Relaxed surfaces of Ag2CdSnTe3S (Cm)

Miller indices refer to the conventional cell with roughly a = 8.9 Å, b = 9.1 Å, c = 7.7 Å, beta = 124.8°. A slab's termination, or an adsorbate's site, needn't be the most stable one. Unless it was free, the lattice is the bulk crystal's, which may come from another functional.

A (31-1) slab (8 Ag, 4 Cd, 4 S, 4 Sn and 12 Te atoms), relaxed in r2SCAN+rVV10 with the first 12 atoms held:
32
Lattice="7.7317 0 0 -0.0258 11.7412 0 0 0 24.9131" pbc="T T F"
Ag 6.336 0.264 10.822
S 3.946 0.968 11.052
Cd 5.389 7.793 11.433
Te 2.687 8.575 11.757
Ag 4.049 3.271 12.024
Te 1.585 4.552 12.304
Sn 2.757 11.202 12.609
Te 0.162 0.187 13.098
Ag 1.19 7.029 13.526
S 6.532 7.734 13.757
Cd 0.269 2.818 14.138
Te 5.299 3.599 14.462
Te 2.621 10.254 7.36
Sn 4.643 8.389 7.825
S 1.113 5.998 8.211
Ag 3.456 5.998 8.715
Te 7.65 1.914 8.828
Cd 2.318 0.582 9.143
Ag 1.494 8.374 9.155
Te 6.608 9.492 9.579
Sn 0.267 4.46 9.859
Te 5.329 5.143 10.407
Ag 6.727 10.061 14.802
Te 4.058 11.284 15.069
Sn 5.386 6.253 15.271
Ag 3.25 2.201 15.58
Te 2.753 6.755 15.893
Cd 2.12 9.466 15.96
S 1.062 2.606 16.485
Ag 0.796 4.956 16.775
Te 7.477 9.503 17.412
Te 6.796 6.799 17.686

A (221) slab (10 Ag, 5 Cd, 5 S, 5 Sn and 15 Te atoms), relaxed in r2SCAN+rVV10 with the first 8 atoms held:
40
Lattice="6.2362 0 0 0.3835 17.6793 0 0 0 23.5883" pbc="T T F"
Ag 5.239 16.678 11.654
Te 3.156 1.199 11.831
Sn 4.621 3.541 11.796
S 3.23 5.57 11.791
Te 3.32 10.019 11.85
Ag 4.693 7.597 11.901
Cd 4.934 12.344 11.934
Te 3.306 14.679 11.889
Te 3.011 1.295 6.89
S 3.4 10.102 7.091
Te 2.938 5.895 7.263
Te 3.258 14.626 7.305
Ag 4.074 3.529 7.931
Ag 4.322 12.213 7.994
Sn 4.212 8.135 8.126
Cd 4.725 16.966 8.129
Ag 1.876 1.061 9.346
Ag 2.26 10.18 9.319
Te 6.25 3.275 9.571
Te 0.307 12.23 9.581
Sn 1.728 14.614 9.564
Te 6.411 8.161 9.739
S 0.51 16.739 9.654
Cd 1.583 5.578 9.769
Cd 1.391 1.427 14.046
Te 0.246 7.737 14.034
Sn 1.502 10.211 13.996
S 0.298 12.359 13.96
Te 6.208 3.827 14.071
Te 0.389 16.571 14.081
Ag 2.353 5.625 14.17
Ag 2.06 14.208 14.355
Ag 4.515 12.41 15.405
Ag 3.979 3.427 15.644
Sn 4.38 16.818 15.594
Cd 4.189 7.7 15.694
S 2.952 1.196 16.128
Te 3.041 10.258 16.269
Te 3.436 14.563 16.721
Te 2.901 5.59 16.828

A (110) slab (12 Ag, 6 Cd, 6 S, 6 Sn and 18 Te atoms), relaxed in r2SCAN+rVV10 with the first 24 atoms held:
48
Lattice="7.6344 0 0 -2.7362 11.4703 0 0 0 31.2232" pbc="T T F"
Te -0.952 4.009 12.024
Te 1.497 9.744 12.024
Cd 4.02 3.376 12.808
Cd -1.165 9.111 12.808
Te 0.153 0.002 13.465
Te 2.602 5.737 13.465
Ag -0.035 5.37 14.282
Ag 2.414 11.105 14.282
S 3.925 1.749 14.82
S -1.261 7.484 14.82
Sn 1.61 1.225 15.469
Sn 4.059 6.96 15.469
Te 0.153 3.441 16.245
Te 2.602 9.176 16.245
Ag 5.15 2.719 16.775
Ag -0.035 8.454 16.775
Te 4.234 5.211 17.632
Te -0.952 10.946 17.632
Cd 1.571 4.578 18.415
Cd 4.02 10.313 18.415
Te 5.338 1.204 19.073
Te 0.153 6.939 19.073
Ag 2.701 0.837 19.889
Ag 5.15 6.572 19.889
Te 0.14 10.642 7.428
Te 5.251 4.946 7.727
Cd 5.86 2.586 8.786
Ag -1.973 10.129 8.971
S 1.191 6.431 9.102
Ag 2.892 4.666 9.195
S 6.393 0.3 9.313
Sn 1.224 11.308 9.762
Sn -0.982 5.932 9.946
Te 2.724 2.264 10.558
Te 5.029 8.077 10.635
Ag 0.073 1.537 11.14
Ag 2.386 7.205 11.13
S 1.554 2.987 20.395
S 3.816 8.679 20.354
Sn 6.803 2.793 20.983
Sn 1.542 8.024 21.19
Ag 2.725 4.612 21.821
Te -0.209 10.149 21.882
Ag 4.556 10.397 21.879
Cd 4.641 0.332 22.07
Te 5.403 4.868 22.058
Te 6.92 1.16 23.29
Te 1.903 6.632 23.425

A (15-2) slab (14 Ag, 7 Cd, 7 S, 7 Sn and 21 Te atoms), relaxed in r2SCAN+rVV10 with the first 21 atoms held:
56
Lattice="11.6003 0 0 -5.2388 13.1219 0 0 0 25.2952" pbc="T T F"
Cd 5.026 5.538 10.55
Te 8.333 1.663 10.79
Te 1.155 0.228 11.101
Ag 9.123 4.259 11.284
Sn 1.868 2.911 11.351
Ag 5.683 1.561 11.643
Te -0.141 11.987 11.631
S 4.001 10.649 12.039
Cd 4.889 13.079 12.163
Te -3.405 9.203 12.403
Te 1.018 7.769 12.714
Ag -2.615 11.8 12.897
Sn 1.731 10.452 12.964
Te 4.961 6.405 13.244
Ag 5.546 9.101 13.256
S 9.103 5.067 13.652
Cd -1.61 7.497 13.776
Te 1.697 3.622 14.016
Te 6.119 2.188 14.327
Ag 2.487 6.219 14.51
Sn 6.832 4.87 14.577
S 10.384 0.64 7.44
Te -2.121 12.142 7.366
Te 2.317 10.823 8.015
Sn 7.994 0.447 8.122
Te 6.42 9.641 8.33
Ag -4.609 12.313 8.483
Te 3.703 7.167 8.628
Ag 3.714 1.054 8.945
S -0.98 8.294 8.881
Cd -0.93 2.453 9.028
Cd -0.346 10.745 9.016
Te 7.623 5.58 9.384
Sn -3.209 8.205 9.793
Ag 4.034 9.524 9.834
Ag 1.334 7.656 9.927
Te 0.216 4.708 10.033
S 4.104 3.04 10.337
Te 10.489 0.949 14.793
Ag -0.917 3.748 15.083
Ag 7.938 0.391 15.227
S -2.52 12.722 15.245
Cd 3.515 2.049 15.517
Te 1.589 11.103 15.672
Ag -1.234 10.734 15.799
Te 6.186 9.977 15.863
Cd 3.601 9.223 16.268
Te -1.464 8.149 16.51
Sn -4.623 12.707 16.688
Ag 7.397 7.742 16.774
S 2.742 6.996 16.872
Ag 4.122 4.884 17.217
Te 6.827 5.171 17.29
Te -0.054 4.16 17.671
Te 2.426 2.941 18.052
Sn 0.605 6.975 18.243

A (31-2) slab (8 Ag, 4 Cd, 4 S, 4 Sn and 12 Te atoms), relaxed in r2SCAN+rVV10 with the first 12 atoms held:
32
Lattice="7.7317 0 0 -0.0516 11.792 0 0 0 24.6464" pbc="T T F"
Te 5.247 3.334 10.557
Cd 0.218 4.124 10.859
Te 6.68 10.898 11.028
Ag 1.463 0.228 11.706
Te 0.11 6.749 11.915
Sn 2.731 7.612 12.06
S 1.36 2.568 12.586
Ag 3.75 3.238 12.904
Te 2.661 10.105 13.25
Cd 5.363 10.894 13.552
Te 4.145 5.876 13.721
Ag 6.609 6.998 14.4
S 6.483 0.859 7.334
Te 0.323 7.416 7.638
Ag 7.637 2.84 7.952
Te 1.487 4.93 8.288
Cd 2.156 9.205 8.832
Te 2.503 0.194 8.994
Sn 5.225 0.754 9.318
Ag 3.884 5.399 9.548
Ag 6.836 8.393 9.901
S 4.021 7.831 9.988
Te 5.427 1.774 14.481
Sn 0.34 2.641 14.833
S 6.47 9.34 15.304
Cd 2.332 6.474 15.731
Ag 1.275 10.041 15.733
Te -0.011 5.063 16.137
Ag 3.839 0.893 16.426
Te 1.218 0.869 16.751
Sn 4.85 10.182 16.996
Te 2.721 8.445 17.584
